Relaxed structures from a DFT study of these cases:
- F in place of one Mo atom 0.7 Å below the Mo(111) surface
- F in place of one Mo atom 2.5 Å below the Mo(111) surface
- F in place of one Mo atom 5.2 Å below the Mo(111) surface

They can include metastable forms, forms that only their symmetry keeps from distorting, and reference structures, such as a clean host or a free molecule. Many lattices were held, and may come from another functional. Learned potentials proposed many of the starting structures, and made any amorphous part.

A slab (1 F and 35 Mo atoms), relaxed in rev-vdW-DF2 with the first 9 atoms held:
36
Lattice="7.7127 0 0 -3.8564 6.6794 0 0 0 23.5" pbc="T T F"
Mo 2.571 0 5.5
Mo -1.286 2.227 5.5
Mo 2.571 4.453 5.5
Mo 5.142 0 6.409
Mo 1.286 2.227 6.409
Mo -2.571 4.453 6.409
Mo 0 0 7.318
Mo 3.856 2.227 7.318
Mo 0 4.453 7.318
Mo 2.572 0 8.08
Mo 6.424 2.225 8.077
Mo 2.573 4.448 8.078
Mo 1.291 2.224 9.058
Mo 5.138 4.453 9.065
Mo 1.282 6.678 9.058
Mo 7.709 0.003 9.953
Mo 3.854 2.219 9.994
Mo 0.004 4.449 9.954
Mo -1.282 2.225 10.889
Mo 2.571 4.447 10.892
Mo -1.282 6.675 10.901
Mo 5.148 0.005 11.811
Mo 1.283 2.222 11.813
Mo -2.564 4.44 11.781
Mo -0.01 4.453 12.712
Mo -3.845 6.663 12.707
Mo 3.866 2.244 12.85
Mo 6.405 2.248 13.607
Mo 2.591 4.445 13.575
Mo -1.288 6.679 13.59
Mo 1.236 2.212 14.395
Mo 1.331 6.66 14.387
Mo -2.549 4.466 14.467
Mo 0.066 4.438 15.146
Mo 3.844 6.671 15.175
F 4.705 5.206 16.434

A slab (1 F and 35 Mo atoms), relaxed in rev-vdW-DF2 with the first 9 atoms held:
36
Lattice="7.7127 0 0 -3.8564 6.6794 0 0 0 23.5" pbc="T T F"
Mo 2.571 0 5.5
Mo -1.286 2.227 5.5
Mo 2.571 4.453 5.5
Mo 5.142 0 6.409
Mo 1.286 2.227 6.409
Mo -2.571 4.453 6.409
Mo 0 0 7.318
Mo 3.856 2.227 7.318
Mo 0 4.453 7.318
Mo 2.577 0 8.077
Mo 6.425 2.222 8.077
Mo 2.568 4.458 8.077
Mo 5.142 0 9.088
Mo 1.285 2.227 9.059
Mo -2.571 4.453 9.059
Mo 0.023 0 9.951
Mo 3.845 2.246 9.951
Mo -0.011 4.433 9.952
Mo 2.578 -0.001 10.879
Mo 6.424 2.221 10.879
Mo 2.567 4.459 10.879
Mo 5.142 0 11.793
Mo 1.285 2.226 11.823
Mo -2.571 4.452 11.823
Mo 7.673 0 12.678
Mo 3.875 2.192 12.678
Mo 0.019 4.487 12.682
Mo 2.492 0 13.665
Mo -1.249 2.292 13.665
Mo 2.609 4.386 13.665
Mo 1.284 2.226 14.484
Mo 5.141 4.452 14.484
Mo 4.022 1.929 15.034
Mo 0.175 4.757 15.037
Mo 3.513 6.675 15.033
F 1.274 6.66 15.815

A slab (1 F and 35 Mo atoms), relaxed in rev-vdW-DF2 with the first 9 atoms held:
36
Lattice="7.7127 0 0 -3.8564 6.6794 0 0 0 23.5" pbc="T T F"
Mo 2.571 0 5.5
Mo -1.286 2.227 5.5
Mo 2.571 4.453 5.5
Mo 5.142 0 6.409
Mo 1.286 2.227 6.409
Mo -2.571 4.453 6.409
Mo 0 0 7.318
Mo 3.856 2.227 7.318
Mo 0 4.453 7.318
Mo 6.42 2.215 8.068
Mo 2.585 4.454 8.068
Mo -1.278 6.667 8.082
Mo 1.277 2.241 9.051
Mo -2.562 4.454 9.071
Mo 1.28 6.672 9.071
Mo 0.05 4.367 9.898
Mo 0.015 0.002 9.965
Mo 3.847 2.215 9.964
Mo 2.51 0.105 10.893
Mo 6.406 2.191 10.896
Mo 2.612 4.453 10.896
Mo 5.204 0.035 11.843
Mo 5.081 4.416 11.843
Mo 1.258 2.273 11.852
F -0.375 5.1 11.933
Mo -0.012 0.03 12.731
Mo 3.837 2.252 12.731
Mo 6.392 2.255 13.692
Mo 2.564 4.498 13.691
Mo 2.492 0.137 13.823
Mo -0.032 4.508 13.919
Mo 5.153 0.083 14.475
Mo 1.277 2.242 14.479
Mo 5.064 4.484 14.475
Mo 7.671 0.023 15.195
Mo 3.857 2.274 15.195

A slab (1 F and 35 Mo atoms), relaxed in rev-vdW-DF2 with the first 9 atoms held:
36
Lattice="7.7127 0 0 -3.8564 6.6794 0 0 0 23.5" pbc="T T F"
Mo 2.571 0 5.5
Mo -1.286 2.227 5.5
Mo 2.571 4.453 5.5
Mo 5.142 0 6.409
Mo 1.286 2.227 6.409
Mo -2.571 4.453 6.409
Mo 0 0 7.318
Mo 3.856 2.227 7.318
Mo 0 4.453 7.318
Mo 6.417 2.226 8.096
Mo 2.577 4.475 8.056
Mo -1.279 6.658 8.056
Mo 5.13 0.011 9.042
Mo 1.309 2.226 8.972
Mo 5.13 4.442 9.042
Mo 0.006 4.453 9.956
Mo -3.851 6.679 9.956
F 2.943 2.226 10.494
Mo 2.616 4.502 10.837
Mo -1.24 6.63 10.838
Mo -1.275 2.226 10.868
Mo 1.209 2.226 11.844
Mo -2.524 4.477 11.793
Mo 1.333 6.655 11.793
Mo 0.024 0.001 12.707
Mo 3.909 2.226 12.714
Mo 0.024 4.452 12.707
Mo 2.592 0.015 13.668
Mo 6.424 2.226 13.686
Mo 2.592 4.438 13.668
Mo 1.291 2.226 14.422
Mo -2.541 4.472 14.422
Mo 1.315 6.66 14.422
Mo 3.902 2.226 15.116
Mo 0.015 4.457 15.161
Mo -3.841 6.674 15.161

A slab (1 F and 35 Mo atoms), relaxed in rev-vdW-DF2 with the first 9 atoms held:
36
Lattice="7.7127 0 0 -3.8564 6.6794 0 0 0 23.5" pbc="T T F"
Mo 2.571 0 5.5
Mo -1.286 2.227 5.5
Mo 2.571 4.453 5.5
Mo 5.142 0 6.409
Mo 1.286 2.227 6.409
Mo -2.571 4.453 6.409
Mo 0 0 7.318
Mo 3.856 2.227 7.318
Mo 0 4.453 7.318
Mo -1.312 6.634 8.04
Mo -1.261 2.233 8.097
Mo 2.565 4.477 8.097
Mo 5.119 4.414 9.043
Mo 1.263 2.258 9.07
Mo 1.324 6.676 9.07
F 3.441 1.507 9.424
Mo -0.009 4.438 9.958
Mo 3.848 6.664 9.958
Mo 6.406 2.194 10.854
Mo 2.553 4.419 10.854
Mo -1.3 6.655 10.923
Mo 1.228 2.223 11.814
Mo 5.126 4.425 11.766
Mo 1.311 6.628 11.814
Mo 3.836 2.191 12.621
Mo -0.021 4.429 12.705
Mo 3.846 6.649 12.705
Mo -1.302 6.652 13.648
Mo 6.401 2.198 13.668
Mo 2.56 4.416 13.668
Mo 1.257 2.205 14.42
Mo 5.127 4.428 14.402
Mo 1.282 6.644 14.42
Mo 3.84 2.198 15.07
Mo -0.02 4.44 15.158
Mo 3.856 6.655 15.158
